Relaxed point defects in Li2CO3 (C2/c)

Each is one defect in a periodic cell, named by the atoms that it adds and removes. Nearby atoms may have rearranged, and its site needn't be the most stable one. Unless it was free, the lattice is the bulk crystal's, which may come from another functional.

One O vacancy (C16Li32O47, charge +2), loosely relaxed in r2SCAN:
95
Lattice="-8.3124 4.9712 -0.0368 8.3124 4.9712 0.0368 5.0549 0 -11.1618" pbc="T T T"
Li 7.66 5.239 -10.595
Li 2.896 2.545 -10.404
Li -1.154 5.181 -10.416
Li 2.796 7.952 -10.282
O 7.499 7.045 -10.157
O 7.592 2.103 -10.109
O 3.397 4.527 -10.078
O 11.692 4.727 -10.101
C 3.944 5.547 -9.981
O 4.47 6.583 -9.859
C 4.438 0.402 -9.771
O 4.426 1.681 -9.771
C 0.226 2.741 -9.796
O 0.177 4.016 -9.779
O 8.745 3.996 -9.808
C 8.668 2.724 -9.749
O 1.296 2.115 -9.424
O -2.807 4.733 -9.439
O 1.386 7.021 -9.366
Li 5.99 7.849 -9.261
Li 6.014 2.328 -9.082
Li 10.042 5.222 -9.15
Li 1.221 5.211 -8.911
Li -2.33 4.704 -7.461
Li 1.795 2.225 -7.432
Li 1.814 7.197 -7.356
O 6.317 7.77 -7.351
O 6.297 2.764 -7.257
O 2.151 5.294 -7.277
O 10.51 5.299 -7.264
O -0.834 5.85 -7.132
O 3.235 3.369 -6.991
C 3.23 4.641 -6.952
C -0.901 7.122 -6.999
O 3.262 8.329 -7.048
C 3.263 9.603 -6.97
O 7.359 5.854 -6.904
C 7.376 7.129 -6.947
O 0.119 2.826 -6.634
Li 6.069 4.545 -6.554
O -3.988 5.264 -6.611
O 4.288 5.301 -6.604
O 0.118 7.803 -6.6
Li 4.579 2.181 -6.457
Li 4.664 7.206 -6.479
Li 0.486 4.697 -6.415
Li 8.832 4.747 -6.437
Li 0.483 2.767 -4.659
Li -3.68 5.253 -4.627
Li 4.585 5.319 -4.607
Li 0.496 7.776 -4.631
O 4.993 2.193 -4.515
O 6.101 4.137 -4.48
O 0.819 4.675 -4.512
O 9.153 4.679 -4.505
O 4.999 7.217 -4.516
C 6.064 2.865 -4.257
C 1.897 0.368 -4.185
O 1.893 1.642 -4.185
C 1.892 5.325 -4.177
O 1.898 6.6 -4.178
C -2.272 2.871 -4.107
O -1.199 2.2 -3.857
O -2.306 4.144 -3.878
O -5.353 4.687 -3.866
O 2.957 4.662 -3.842
Li 7.479 5.26 -3.754
O -1.204 7.225 -3.838
Li 3.309 2.759 -3.714
Li -0.801 5.326 -3.736
Li 3.3 7.779 -3.725
Li -0.785 2.171 -1.91
Li -5.034 4.744 -1.931
Li 3.289 4.677 -1.939
Li -0.862 7.228 -1.886
Li -2.283 4.523 -1.797
O 7.789 5.254 -1.777
O 3.679 7.804 -1.76
O 3.682 2.805 -1.746
O -0.501 5.315 -1.725
C 0.552 4.642 -1.379
O -3.561 5.847 -1.444
C -3.574 7.123 -1.417
C 4.691 7.099 -1.376
C 0.542 9.606 -1.412
O 0.536 3.37 -1.34
O 4.607 5.827 -1.252
O 0.556 8.333 -1.326
O -2.5 2.725 -1.13
O -6.715 5.317 -1.119
O 1.635 5.285 -1.052
Li 1.991 7.195 -0.984
O -2.523 7.78 -1.013
Li 1.997 2.232 -0.936
Li 6.13 4.735 -0.913

One Li vacancy (C16Li31O48, charge -1), loosely relaxed in r2SCAN:
95
Lattice="-8.3124 4.9712 -0.0368 8.3124 4.9712 0.0368 5.0549 0 -11.1618" pbc="T T T"
Li -1.144 5.236 -10.279
O 7.501 2.167 -10.156
Li 2.999 2.755 -10.25
Li 7.141 5.222 -10.223
Li 2.991 7.71 -10.249
O 11.666 4.635 -10.1
O 3.345 4.657 -10.137
O 7.524 7.118 -10.1
O 4.435 1.597 -9.885
C 4.424 0.324 -9.814
C 0.278 2.799 -9.78
C 8.563 2.81 -9.788
O 0.274 4.076 -9.798
O 8.582 4.088 -9.8
C 4.413 5.305 -9.779
O 4.436 6.583 -9.789
O -2.829 4.651 -9.472
O 1.338 2.149 -9.418
O 5.463 4.644 -9.415
O 1.302 7.123 -9.447
Li 1.68 5.226 -9.27
Li 5.848 7.726 -9.252
Li 5.815 2.724 -9.249
Li 9.995 5.213 -9.239
O 6.408 2.836 -7.458
Li -2.434 4.789 -7.485
Li 1.713 7.164 -7.477
Li 1.851 2.16 -7.393
Li 5.836 4.63 -7.39
O 2.087 5.307 -7.36
O 10.38 5.215 -7.316
O 6.288 7.808 -7.322
C 3.148 4.645 -6.967
O -0.942 5.84 -7.037
C -0.934 7.126 -7.036
C 7.325 7.119 -6.953
O 3.135 8.255 -7.036
C 3.148 9.537 -7.001
O 3.155 3.389 -6.937
O 7.271 5.842 -6.949
O -4.114 5.196 -6.677
O 0.094 2.768 -6.623
O 4.198 5.34 -6.614
O 0.122 7.742 -6.569
Li 0.448 4.69 -6.525
Li 8.709 4.681 -6.474
Li 4.592 7.204 -6.508
Li -3.681 5.332 -4.811
Li 0.478 2.768 -4.674
Li 4.634 5.207 -4.7
Li 0.499 7.733 -4.68
O 0.837 4.67 -4.538
O 9.149 4.67 -4.505
O 4.997 7.138 -4.533
O 5.018 2.134 -4.255
C 1.894 0.352 -4.175
C -2.266 2.839 -4.211
O -2.279 4.115 -4.224
O 6.06 4.102 -4.154
C 1.898 5.317 -4.164
O 1.876 1.628 -4.134
C 6.077 2.818 -4.083
O 1.902 6.593 -4.136
O -5.346 4.674 -3.878
O -1.198 2.198 -3.834
O 2.958 4.659 -3.809
O -1.115 7.187 -3.813
Li 3.326 2.766 -3.738
Li -0.856 5.276 -3.739
Li 7.468 5.25 -3.702
Li 3.332 7.748 -3.727
Li -0.798 2.226 -1.887
Li -4.943 4.729 -1.939
Li 3.361 4.71 -1.867
Li -0.788 7.197 -1.883
O 3.707 2.821 -1.703
O -0.448 5.296 -1.75
O 7.875 5.292 -1.724
O 3.716 7.792 -1.744
O 0.623 3.368 -1.406
C 0.616 4.645 -1.398
O -3.559 5.858 -1.358
O 4.776 5.864 -1.367
C -3.546 7.135 -1.392
C 4.777 7.141 -1.379
O 0.619 8.336 -1.359
C 0.623 9.613 -1.393
O -2.473 2.824 -1.06
O -6.62 5.291 -1.09
O -2.469 7.783 -1.062
O 1.678 5.298 -1.034
Li 2.036 2.221 -0.92
Li -2.123 4.725 -0.915
Li 6.195 4.707 -0.892
Li 2.049 7.196 -0.895

One interstitial O atom (C16Li32O49, charge -1, atomic moments summing to 0.9 μB), loosely relaxed in r2SCAN:
97
Lattice="-8.3124 4.9712 -0.0368 8.3124 4.9712 0.0368 5.0549 0 -11.1618" pbc="T T T"
Li -1.113 5.242 -10.269
O 3.403 4.742 -10.222
Li 7.201 5.244 -10.233
Li 3.01 7.714 -10.245
O 7.536 2.171 -10.102
O 11.709 4.634 -10.056
O 7.52 7.152 -10.107
O 4.491 1.593 -9.867
Li 3.076 2.863 -9.891
C 4.471 0.323 -9.782
C 0.288 2.811 -9.788
O 0.32 4.088 -9.822
C 4.462 5.361 -9.812
O 4.473 6.638 -9.761
C 8.602 2.812 -9.735
O 8.616 4.091 -9.732
O 5.516 4.689 -9.466
O 1.319 2.138 -9.399
O -2.783 4.652 -9.426
O 1.344 7.124 -9.405
Li 5.843 2.773 -9.266
Li 1.744 5.215 -9.247
Li 10.03 5.235 -9.229
Li 5.88 7.738 -9.248
O 3.525 3.412 -7.883
Li 5.827 4.675 -7.463
Li 1.795 2.29 -7.391
Li -2.401 4.691 -7.442
O 2.099 5.183 -7.367
Li 1.788 7.078 -7.418
O 6.296 2.766 -7.325
O 10.418 5.299 -7.275
O 6.228 7.748 -7.302
C 3.165 4.44 -6.962
O -0.956 5.817 -6.96
O 7.285 5.815 -6.96
C -0.958 7.094 -6.982
O 3.166 8.33 -6.961
C 3.167 9.607 -6.962
C 7.29 7.092 -6.941
O -4.084 5.3 -6.651
O 0.034 2.768 -6.601
O 4.231 5.18 -6.554
O 0.104 7.75 -6.622
Li 4.537 2.29 -6.535
Li 0.504 4.677 -6.46
Li 8.734 4.693 -6.483
Li 4.543 7.077 -6.505
O 2.803 3.413 -6.038
Li 0.496 2.772 -4.661
Li -3.693 5.237 -4.696
Li 4.591 5.214 -4.674
Li 0.457 7.738 -4.677
O 5.017 2.141 -4.527
O 0.816 4.689 -4.457
O 9.12 4.653 -4.501
O 4.993 7.121 -4.518
C -2.267 2.813 -4.192
O -2.279 4.092 -4.196
O 1.866 6.637 -4.166
C 1.866 0.324 -4.141
O 1.845 1.593 -4.053
C 6.051 2.809 -4.136
O 6.016 4.086 -4.101
C 1.871 5.361 -4.113
Li 3.258 2.866 -4.034
O -5.372 4.634 -3.868
O -1.199 2.175 -3.824
O -1.182 7.15 -3.815
O 2.931 4.746 -3.699
Li -0.866 5.243 -3.69
Li 7.449 5.244 -3.658
Li 3.327 7.715 -3.679
Li -4.926 4.719 -1.916
Li -0.782 7.198 -1.869
Li -0.783 2.227 -1.84
Li 3.382 4.699 -1.824
O -0.416 5.302 -1.752
O 3.737 2.82 -1.707
O 7.889 5.293 -1.702
O 3.73 7.782 -1.725
O -3.498 5.858 -1.456
O 0.642 3.374 -1.38
C 0.641 4.649 -1.381
C -3.515 7.138 -1.415
O 0.643 8.336 -1.383
C 0.641 9.613 -1.383
O 4.781 5.859 -1.305
C 4.799 7.138 -1.346
O -2.452 2.821 -1.057
O -6.606 5.29 -1.064
O 1.699 5.302 -1.009
O -2.446 7.782 -1.037
Li 2.068 2.225 -0.926
Li -2.099 4.7 -0.937
Li 2.066 7.198 -0.892
Li 6.211 4.719 -0.848

One interstitial Li atom (C16Li33O48, charge +1), loosely relaxed in r2SCAN:
97
Lattice="-8.3124 4.9712 -0.0368 8.3124 4.9712 0.0368 5.0549 0 -11.1618" pbc="T T T"
Li 3.014 7.762 -10.293
Li 2.982 2.721 -10.224
Li -1.173 5.213 -10.249
Li 7.143 5.261 -10.248
O 7.516 2.143 -10.083
O 3.366 4.612 -10.138
O 11.67 4.733 -10.132
O 7.499 7.142 -10.112
C 0.254 2.818 -9.796
C 8.577 2.826 -9.776
O 0.265 4.093 -9.818
O 8.565 4.103 -9.82
C 4.414 5.299 -9.806
O 4.403 6.573 -9.838
C 4.396 0.347 -9.669
O 1.343 7.17 -9.463
O 4.363 1.622 -9.435
O 1.305 2.153 -9.423
O -2.863 4.635 -9.415
O 5.49 4.67 -9.437
Li 1.677 5.259 -9.394
Li 5.888 2.803 -9.337
Li 9.968 5.231 -9.252
Li 5.819 7.691 -9.278
Li 1.65 2.198 -7.452
Li 5.918 4.747 -7.516
Li 1.689 7.169 -7.508
Li 4.423 1.989 -7.415
Li -2.419 4.611 -7.421
O 2.039 5.245 -7.428
O 6.189 2.821 -7.315
O 10.403 5.259 -7.325
O 6.19 7.694 -7.313
C 3.103 4.626 -7.062
O 7.347 5.824 -6.955
O -1.083 5.851 -6.979
C -1.064 7.127 -6.991
C 7.286 7.098 -6.957
C 3.126 9.555 -6.962
O 3.119 3.334 -6.939
O 3.084 8.283 -6.895
O -4.106 5.231 -6.677
O 4.181 5.261 -6.735
O 0.006 2.83 -6.642
O 0.018 7.756 -6.647
Li 0.374 4.717 -6.528
Li 8.742 4.663 -6.473
Li 4.526 7.131 -6.401
Li 4.364 3.81 -5.385
Li -3.656 5.294 -4.753
Li 0.461 2.758 -4.715
Li 0.531 7.669 -4.705
O 0.924 4.622 -4.573
O 9.214 4.584 -4.538
O 4.967 7.211 -4.465
O 4.958 2.208 -4.379
O -2.192 4.143 -4.304
C 1.906 0.327 -4.173
O 1.822 1.602 -4.155
C -2.244 2.873 -4.224
O 6.038 4.135 -4.207
C 1.99 5.261 -4.214
O 1.993 6.533 -4.166
C 6.056 2.842 -4.118
O -1.203 2.189 -3.856
O 3.069 4.583 -3.893
O -5.316 4.716 -3.817
Li 7.556 5.237 -3.752
O -1.18 7.182 -3.844
Li -0.779 5.259 -3.745
Li 3.292 7.807 -3.703
Li 4.822 5.507 -3.638
Li 3.238 2.626 -3.504
Li -0.747 2.222 -1.936
Li -0.777 7.178 -1.868
Li -4.936 4.728 -1.844
O -0.432 5.27 -1.785
O 7.905 5.3 -1.774
Li 3.328 4.647 -1.741
O 4.839 5.831 -1.678
O 3.752 7.786 -1.71
O 3.703 2.78 -1.645
C 4.817 7.111 -1.453
O 0.649 3.362 -1.366
C 0.632 4.64 -1.4
C -3.513 7.124 -1.366
O 0.635 8.335 -1.411
C 0.635 9.61 -1.407
O -3.496 5.85 -1.342
O -2.453 7.81 -1.08
O -2.441 2.73 -1.04
O -6.631 5.287 -1.036
O 1.684 5.314 -1.048
Li -2.086 4.67 -0.922
Li 6.247 4.735 -0.931
Li 2.045 7.212 -0.897
Li 2.035 2.195 -0.849

One interstitial C atom (C17Li32O48, charge +4), loosely relaxed in r2SCAN:
97
Lattice="-8.3124 4.9712 -0.0368 8.3124 4.9712 0.0368 5.0549 0 -11.1618" pbc="T T T"
Li -1.247 5.293 -10.29
O 7.558 2.243 -10.174
Li 2.994 2.731 -10.164
Li 7.067 5.286 -10.212
O 7.384 7.203 -10.209
O 11.622 4.767 -10.067
Li 9.816 5.4 -10.132
Li 1.486 5.47 -10.132
Li 2.981 7.825 -10.145
O 3.23 4.636 -9.954
C 0.132 2.835 -9.857
C 4.379 0.366 -9.685
C 8.547 2.887 -9.656
O 0.138 4.126 -9.698
Li 5.875 2.898 -9.571
C 4.265 5.336 -9.601
O 4.401 1.645 -9.466
O 1.206 2.19 -9.529
O 8.484 4.166 -9.46
O -2.87 4.642 -9.485
O 5.395 4.728 -9.399
O 4.184 6.598 -9.425
O 1.304 7.214 -9.353
Li 5.728 7.693 -9.324
Li 1.173 3.512 -8.093
Li -2.203 4.651 -7.67
Li 4.735 2.025 -7.565
O 6.368 2.921 -7.528
Li 5.992 4.77 -7.541
Li 1.713 7.125 -7.48
Li 8.682 4.629 -7.438
O 6.237 7.749 -7.38
O 2.931 2.818 -7.061
O 2.001 5.003 -7.039
O 7.397 5.897 -6.959
C -0.985 7.214 -7.046
C 7.323 7.164 -6.975
O -1.09 5.943 -6.909
O 2.977 8.538 -6.945
O 2.208 0.696 -6.838
C 3.072 4.485 -6.779
C 3.284 9.733 -6.841
O -3.889 5.275 -6.74
O 0.104 7.816 -6.665
O 0.016 2.936 -6.631
O 4.208 4.782 -6.506
Li 4.616 7.42 -6.467
C 2.447 1.938 -6.228
Li 0.072 4.782 -6.075
O 2.222 2.073 -5.04
Li -3.078 5.417 -4.962
Li 0.304 7.49 -4.771
Li 0.441 2.832 -4.605
Li 4.797 5.162 -4.553
O 5.11 7.082 -4.61
O 4.966 2.219 -4.485
O -2.031 4.009 -4.397
C -2.126 2.742 -4.265
O 9.2 4.549 -4.285
O 0.892 4.705 -4.336
O 1.935 6.681 -4.271
C 6.045 2.762 -4.053
C 1.954 5.408 -4.1
C 2.028 9.542 -4.081
O 6.114 4.034 -3.92
O -5.137 4.555 -3.892
O -1.132 2.08 -3.771
O -1.237 6.991 -3.794
O 3.054 4.83 -3.719
Li 3.429 2.904 -3.648
Li -0.8 5.149 -3.473
Li 7.426 5.206 -3.483
Li 3.564 7.275 -3.53
Li -0.771 2.207 -1.787
Li -0.775 7.162 -1.839
O 3.791 2.71 -1.738
Li 3.414 4.644 -1.744
O 3.778 7.668 -1.685
O -0.411 5.263 -1.597
O 7.931 5.314 -1.624
Li -4.83 4.577 -1.538
O 0.673 8.326 -1.501
C 0.681 9.595 -1.392
O 0.65 3.312 -1.32
C 0.662 4.59 -1.304
C -3.503 7.083 -1.25
C 4.817 7.053 -1.207
O -6.543 5.248 -1.09
O 1.745 5.224 -0.99
O -3.554 5.814 -0.988
O 4.775 5.78 -1.017
Li 2.013 7.12 -0.974
Li 2.108 2.183 -0.936
O -2.438 2.755 -0.945
Li 6.302 4.633 -0.925
O -2.44 7.746 -0.949
Li -2.019 4.648 -0.811

One interstitial C atom (C17Li32O48, charge +3, atomic moments summing to 0.7 μB), loosely relaxed in r2SCAN:
97
Lattice="-8.3124 4.9712 -0.0368 8.3124 4.9712 0.0368 5.0549 0 -11.1618" pbc="T T T"
Li -1.188 5.294 -10.295
Li 3.036 2.753 -10.208
Li 7.089 5.316 -10.175
O 7.461 7.228 -10.164
Li 3.024 7.836 -10.223
O 7.546 2.267 -10.129
O 3.304 4.635 -10.06
O 11.651 4.77 -10.084
Li 9.843 5.426 -10.101
Li 1.567 5.462 -10.087
C 0.199 2.883 -9.808
C 4.401 0.386 -9.7
C 8.561 2.915 -9.67
C 4.339 5.339 -9.718
O 4.298 6.61 -9.706
O 0.2 4.165 -9.645
O 4.402 1.659 -9.469
O 1.28 2.229 -9.516
Li 5.871 2.898 -9.482
O -2.835 4.679 -9.513
O 1.345 7.256 -9.451
O 8.492 4.189 -9.442
O 5.437 4.729 -9.388
Li 5.769 7.727 -9.359
Li 1.454 3.397 -7.955
Li -2.228 4.644 -7.677
Li 1.693 7.143 -7.58
Li 4.561 2.007 -7.503
Li 5.912 4.813 -7.504
O 6.256 2.901 -7.442
Li 8.655 4.613 -7.399
O 6.245 7.757 -7.423
O 1.987 5.234 -7.253
O 7.406 5.915 -6.968
C -1.088 7.202 -6.971
C 7.332 7.187 -7.002
O 3.099 8.289 -7.005
O 2.824 2.458 -6.914
O -3.921 5.144 -6.786
C 3.291 9.504 -6.806
O -1.243 5.949 -6.688
O 0.052 7.771 -6.718
O 0.009 2.964 -6.648
O 4.19 5.331 -6.632
C 2.99 5.017 -6.53
O 10.464 5.276 -6.547
Li 4.677 7.269 -6.479
Li 0.235 4.845 -6.233
C 2.38 1.654 -6.09
Li -2.766 5.527 -5.242
O 2.079 1.808 -4.894
Li 0.313 7.436 -4.805
Li 0.448 2.842 -4.682
Li 4.723 5.156 -4.633
O 5.123 7.079 -4.564
O 4.968 2.201 -4.499
O 0.885 4.695 -4.389
O -2.102 4.048 -4.327
C -2.138 2.779 -4.231
O 9.089 4.422 -4.209
O 1.938 6.656 -4.235
C 6.026 2.782 -4.066
C 1.943 5.378 -4.086
C 1.92 9.482 -4.026
O 6.063 4.057 -3.945
O -1.106 2.14 -3.768
O -5.251 4.467 -3.811
O -1.235 7.038 -3.791
Li 3.365 2.839 -3.717
O 3.02 4.794 -3.661
Li -0.793 5.165 -3.514
Li 7.382 5.243 -3.514
Li 3.558 7.328 -3.542
Li -0.748 2.23 -1.822
Li 3.407 4.645 -1.75
Li -0.773 7.178 -1.84
O 3.754 2.706 -1.744
O 3.774 7.682 -1.672
Li -4.83 4.615 -1.639
O -0.387 5.283 -1.642
O 7.931 5.328 -1.637
O 0.651 8.34 -1.403
C 0.671 9.612 -1.361
O 0.641 3.336 -1.273
C 0.669 4.613 -1.29
C -3.522 7.091 -1.278
C 4.815 7.063 -1.208
O -6.544 5.266 -1.086
O -2.423 2.754 -0.987
O 1.745 5.246 -0.953
O -3.55 5.825 -1.007
O 4.76 5.793 -0.997
O -2.459 7.769 -1.008
Li 2.091 2.198 -0.911
Li -2.017 4.66 -0.877
Li 6.295 4.654 -0.942
Li 2.029 7.144 -0.925

O in place of one Li atom (C16Li31O49, charge -1), loosely relaxed in r2SCAN:
96
Lattice="-8.3124 4.9712 -0.0368 8.3124 4.9712 0.0368 5.0549 0 -11.1618" pbc="T T T"
Li 2.964 2.772 -10.327
O 7.376 2.212 -10.157
O 3.348 4.657 -10.207
Li 7.111 5.225 -10.191
Li -1.194 5.264 -10.245
Li 2.934 7.714 -10.197
O 11.635 4.654 -10.113
O 7.451 7.121 -10.1
C 0.234 2.799 -9.852
O 4.423 6.587 -9.854
C 4.372 0.356 -9.789
O 4.364 1.63 -9.841
C 8.486 2.792 -9.827
O 0.213 4.082 -9.845
O 8.572 4.069 -9.798
C 4.398 5.313 -9.809
O 1.314 2.152 -9.614
O 1.2 7.035 -9.563
O -2.884 4.7 -9.412
O 5.428 4.652 -9.387
Li 1.679 5.148 -9.364
Li 9.941 5.283 -9.303
Li 5.816 7.755 -9.256
Li 5.755 2.748 -9.229
Li 1.432 6.918 -7.601
O 2.122 5.186 -7.459
O 2.936 7.945 -7.532
O 6.356 2.848 -7.422
Li 5.831 4.681 -7.401
Li -2.377 4.926 -7.446
O 6.306 7.872 -7.366
O 10.447 5.096 -7.34
O -0.788 5.927 -7.169
C 2.986 9.146 -7.198
C -0.915 7.208 -7.065
O 7.238 5.88 -6.999
C 7.318 7.161 -6.957
C 3.145 4.69 -6.822
O -4.174 4.434 -6.594
Li 0.489 4.614 -6.579
O 4.204 5.425 -6.63
Li 4.614 7.261 -6.583
O 0.104 7.877 -6.593
Li 2.746 1.788 -6.517
O 0.056 2.771 -6.542
Li 8.66 4.793 -6.474
O 3.105 3.52 -6.359
O -3.871 5.843 -6.374
Li 0.528 2.818 -4.689
Li 4.679 5.272 -4.698
Li 0.515 7.804 -4.712
O 0.887 4.735 -4.535
O 9.2 4.722 -4.53
Li -3.605 5.444 -4.52
O 5.034 7.202 -4.541
O 2.021 1.658 -4.365
O 1.948 6.682 -4.266
C 1.964 0.381 -4.226
C -2.222 2.888 -4.21
O -2.223 4.164 -4.187
O 6.148 4.179 -4.235
C 1.938 5.407 -4.177
O 5.055 2.251 -4.045
C 6.138 2.91 -4.034
O -1.157 2.231 -3.852
Li 3.337 2.906 -3.8
O -5.33 4.702 -3.81
O -1.052 7.258 -3.813
O 2.985 4.787 -3.73
Li -0.796 5.334 -3.739
Li 7.519 5.308 -3.72
Li 3.371 7.771 -3.687
Li -0.817 2.24 -1.909
Li -4.979 4.715 -1.85
Li -0.809 7.212 -1.854
Li 3.346 4.721 -1.806
O -0.449 5.32 -1.773
O 3.659 2.831 -1.658
O 7.857 5.305 -1.747
O 3.681 7.776 -1.72
O 0.6 3.381 -1.444
C 0.603 4.657 -1.409
O -3.581 5.867 -1.385
O 4.782 5.865 -1.365
C -3.58 7.146 -1.394
C 4.765 7.14 -1.391
C 0.6 9.631 -1.39
O 0.597 8.356 -1.342
O -2.483 2.845 -1.129
O -6.653 5.317 -1.075
O -2.499 7.793 -1.074
Li -2.132 4.745 -0.972
O 1.658 5.295 -1.009
Li 1.992 2.24 -0.912
Li 6.188 4.703 -0.899
Li 2.007 7.192 -0.865

O in place of one Li atom (C16Li31O49, charge -3), loosely relaxed in r2SCAN:
96
Lattice="-8.3124 4.9712 -0.0368 8.3124 4.9712 0.0368 5.0549 0 -11.1618" pbc="T T T"
Li -1.129 5.268 -10.374
O 3.231 4.855 -10.26
O 7.553 2.209 -10.248
Li 7.088 5.29 -10.163
Li 3.025 7.797 -10.221
O 7.437 7.158 -10.146
O 4.427 1.664 -9.877
C 0.239 2.807 -9.909
O 11.691 4.665 -9.909
C 4.375 5.383 -9.939
C 4.442 0.39 -9.766
O 1.307 2.14 -9.75
C 8.567 2.893 -9.817
O 0.226 4.092 -9.849
O 8.548 4.166 -9.787
O 4.481 6.658 -9.849
Li 3.018 2.957 -9.75
O 5.376 4.615 -9.729
Li 5.878 2.805 -9.474
O -2.754 4.752 -9.497
Li 1.561 5.313 -9.421
O 1.31 7.231 -9.446
Li 5.861 7.793 -9.272
Li 9.997 5.33 -9.233
O 3.022 3.606 -7.905
O 6.413 2.769 -7.668
Li -2.366 4.758 -7.516
Li 1.663 7.263 -7.489
C 2.939 4.788 -7.403
O 1.787 5.391 -7.423
O 6.323 7.878 -7.385
O 10.417 5.272 -7.26
Li 4.834 3.58 -7.057
O 7.329 5.92 -7.037
C -1.023 7.176 -6.979
C 7.353 7.183 -6.952
O 3.133 8.268 -6.997
C 3.176 9.549 -7.03
O 3.979 5.371 -6.935
O -4.045 5.203 -6.846
Li 2.77 2.184 -6.604
O -1.182 5.951 -6.591
Li 4.651 7.122 -6.567
O 0.05 7.817 -6.619
O 0.038 2.86 -6.476
Li 8.695 4.788 -6.539
Li 0.308 4.742 -6.362
O 4.1 2.907 -5.562
Li -3.353 6.295 -5.471
Li 4.498 4.621 -4.831
Li 0.682 7.774 -4.774
Li 0.475 2.771 -4.557
O 9.134 4.715 -4.621
O 5.08 6.904 -4.64
O 0.792 4.715 -4.459
C -2.212 2.632 -4.267
O -2.221 3.898 -4.302
O 2.027 6.574 -4.329
C 1.872 0.328 -4.151
C 1.905 5.312 -4.144
O 1.888 1.601 -4.007
Li 3.475 7.709 -3.86
O -1.16 2.007 -3.805
Li 3.531 2.668 -3.839
O -5.445 4.575 -3.827
Li -1.044 5.326 -3.763
O 2.879 4.635 -3.65
Li 7.49 5.12 -3.71
O -2.76 6.683 -3.682
C -1.96 7.675 -3.659
O 5.969 3.938 -3.58
O -0.689 7.409 -3.586
Li -4.93 4.666 -1.984
Li -0.79 2.147 -1.883
Li 3.34 4.681 -1.83
O 3.707 7.73 -1.773
O -0.495 5.19 -1.727
O 7.895 5.211 -1.706
O 3.795 2.828 -1.637
Li -0.654 7.073 -1.638
O 0.658 3.305 -1.465
Li 6.098 4.5 -1.531
C 0.605 4.578 -1.421
O 4.782 5.811 -1.384
C 4.795 7.088 -1.438
C -3.535 7.062 -1.279
C 0.643 9.569 -1.335
O -2.457 2.791 -1.219
O -3.672 5.801 -1.163
O 0.655 8.306 -1.175
Li 2.096 2.186 -1.051
O -6.599 5.283 -1.113
O 1.642 5.272 -1.066
Li -2.188 4.642 -0.962
O -2.405 7.636 -0.971
Li 2.089 7.14 -0.913

O in place of one Li atom (C16Li31O49, charge -2, atomic moments summing to 0.8 μB), loosely relaxed in r2SCAN:
96
Lattice="-8.3124 4.9712 -0.0368 8.3124 4.9712 0.0368 5.0549 0 -11.1618" pbc="T T T"
O 7.527 2.203 -10.254
O 3.224 4.832 -10.258
Li -1.178 5.267 -10.342
Li 7.088 5.285 -10.196
Li 2.985 7.747 -10.236
O 11.643 4.667 -10.075
O 7.428 7.162 -10.136
C 0.222 2.825 -9.89
O 0.208 4.11 -9.882
C 4.361 5.374 -9.927
C 4.392 0.372 -9.8
O 4.379 1.646 -9.837
C 8.547 2.878 -9.825
O 8.538 4.152 -9.808
O 4.448 6.651 -9.837
O 1.288 2.168 -9.666
Li 3.006 2.976 -9.683
O 5.376 4.629 -9.705
O -2.838 4.711 -9.492
O 1.286 7.208 -9.453
Li 5.844 2.801 -9.444
Li 1.554 5.305 -9.425
Li 9.958 5.327 -9.241
Li 5.836 7.76 -9.249
O 3.274 3.611 -7.828
O 6.423 2.73 -7.654
Li -2.405 4.774 -7.503
O 1.892 5.329 -7.49
Li 1.669 7.217 -7.489
O 6.248 7.845 -7.359
C 3.052 4.781 -7.343
O 10.425 5.251 -7.298
C -0.949 7.111 -7.065
Li 5.172 3.882 -6.99
O 3.154 8.253 -7.035
C 3.158 9.526 -7.005
O -0.972 5.841 -6.902
O 7.176 5.866 -6.896
C 7.261 7.136 -6.908
Li 3.252 1.986 -6.78
O -4.098 5.212 -6.667
O 3.992 5.416 -6.735
O 0.064 7.801 -6.61
O -0.018 2.79 -6.496
Li 0.399 4.637 -6.485
Li 8.658 4.782 -6.521
Li 4.637 7.162 -6.517
O 4.094 3.122 -5.576
Li 4.563 4.89 -4.758
Li -3.624 5.248 -4.757
Li 0.507 2.721 -4.653
Li 0.55 7.74 -4.744
O 5.049 7.028 -4.557
O 0.867 4.645 -4.534
O 9.164 4.664 -4.523
O 1.934 6.594 -4.277
C 1.921 0.316 -4.174
C -2.231 2.742 -4.216
O -2.259 4.023 -4.233
C 1.911 5.323 -4.156
O 1.933 1.589 -4.083
O 6.106 3.99 -3.952
O -3.106 6.904 -4.026
C 6.215 2.715 -3.898
O -5.325 4.607 -3.912
O -1.163 2.126 -3.812
Li 3.415 2.793 -3.827
O 2.922 4.707 -3.652
Li -0.834 5.211 -3.731
Li 7.485 5.214 -3.676
O -0.925 7.156 -3.726
Li 3.384 7.662 -3.745
Li -4.925 4.664 -1.951
Li -0.786 2.202 -1.867
Li 3.372 4.701 -1.8
Li -0.735 7.122 -1.78
O 3.688 7.728 -1.763
O 3.757 2.833 -1.684
O -0.452 5.225 -1.742
O 7.883 5.271 -1.691
O 0.674 3.326 -1.455
C 0.636 4.6 -1.41
C -3.528 7.108 -1.375
C 4.79 7.109 -1.423
C 0.637 9.591 -1.391
O -3.583 5.833 -1.35
O 4.796 5.833 -1.348
O 0.635 8.318 -1.339
O -2.466 2.822 -1.225
O -6.594 5.275 -1.136
Li 2.089 2.193 -1.023
Li -2.153 4.663 -0.97
O 1.673 5.28 -1.045
O -2.433 7.725 -1.031
Li 6.196 4.68 -0.898
Li 2.052 7.163 -0.901
